Relaxed surfaces of BiInS2 (P21/m)

Miller indices refer to the conventional cell with roughly a = 6.6 Å, b = 3.9 Å, c = 8.8 Å, beta = 105.0°. A slab's termination, or an adsorbate's site, needn't be the most stable one. Unless it was free, the lattice is the bulk crystal's, which may come from another functional.

A (100) slab (6 Bi, 6 In and 12 S atoms), relaxed in r2SCAN+rVV10:
24
Lattice="3.7508 0 0 0 8.7075 0 0 0 31.4537" pbc="T T F"
S 2.813 2.111 7.183
In 0.938 3.624 8.067
S 2.813 5.409 8.413
Bi 2.813 8.51 8.458
S 0.938 3.022 10.505
In 2.813 4.761 10.978
Bi 0.938 0.393 11.179
S 0.938 6.395 11.648
S 2.813 3.939 13.493
In 0.938 5.588 14.17
Bi 2.813 1.289 14.294
S 2.813 7.276 14.821
S 0.938 4.731 16.633
Bi 0.938 2.01 17.16
In 2.813 6.419 17.284
S 0.938 8.068 17.96
S 2.813 5.612 19.805
Bi 2.813 2.907 20.275
In 0.938 7.247 20.475
S 2.813 0.278 20.949
Bi 0.938 3.498 22.996
S 0.938 6.598 23.041
In 2.813 8.383 23.387
S 0.938 1.188 24.271

A (101) slab (6 Bi, 6 In and 12 S atoms), relaxed in r2SCAN+rVV10:
24
Lattice="3.7508 0 0 0 12.1111 0 0 0 26.337" pbc="T T F"
S 0.938 1.655 7.175
S 0.938 10.269 7.577
In 2.813 12.053 7.754
Bi 2.813 6.679 8.062
S 2.813 4.458 9.384
In 0.938 2.488 9.577
Bi 0.938 8.714 9.807
S 2.813 0.748 10.173
S 0.938 6.698 11.781
In 2.813 4.91 12.011
S 0.938 3.104 12.141
Bi 2.813 11.018 12.262
Bi 0.938 1.093 14.075
S 2.813 9.007 14.196
In 0.938 7.201 14.326
S 2.813 5.413 14.556
S 0.938 11.363 16.164
Bi 2.813 3.397 16.53
In 2.813 9.623 16.76
S 0.938 7.654 16.953
Bi 0.938 5.432 18.275
In 0.938 0.058 18.583
S 2.813 1.842 18.76
S 2.813 10.456 19.162

A (20-1) slab (8 Bi, 8 In and 16 S atoms), relaxed in r2SCAN+rVV10:
32
Lattice="3.7508 0 0 0 16.969 0 0 0 26.9226" pbc="T T F"
S 0.938 2.905 7.131
S 2.813 10.863 7.491
Bi 2.813 8.346 8.012
In 2.813 3.711 8.415
In 0.938 12.112 8.788
S 2.813 13.758 9.491
S 0.938 5.453 9.575
Bi 0.938 8.039 10.439
Bi 2.813 16.939 10.662
S 2.813 2.603 10.777
S 0.938 10.857 10.963
In 0.938 4.17 11.832
In 2.813 12.483 11.792
S 0.938 13.949 12.821
S 2.813 5.547 13.011
Bi 0.938 16.714 13.151
Bi 2.813 8.345 13.771
S 0.938 2.543 13.912
S 2.813 11.11 14.101
In 2.813 3.919 15.091
In 0.938 12.576 15.131
S 2.813 14.202 15.96
S 0.938 5.487 16.146
Bi 0.938 8.119 16.26
Bi 2.813 0.05 16.484
S 2.813 2.637 17.348
S 0.938 11.301 17.431
In 2.813 12.947 18.135
In 0.938 4.379 18.508
Bi 0.938 16.712 18.91
S 0.938 14.196 19.432
S 2.813 5.185 19.791
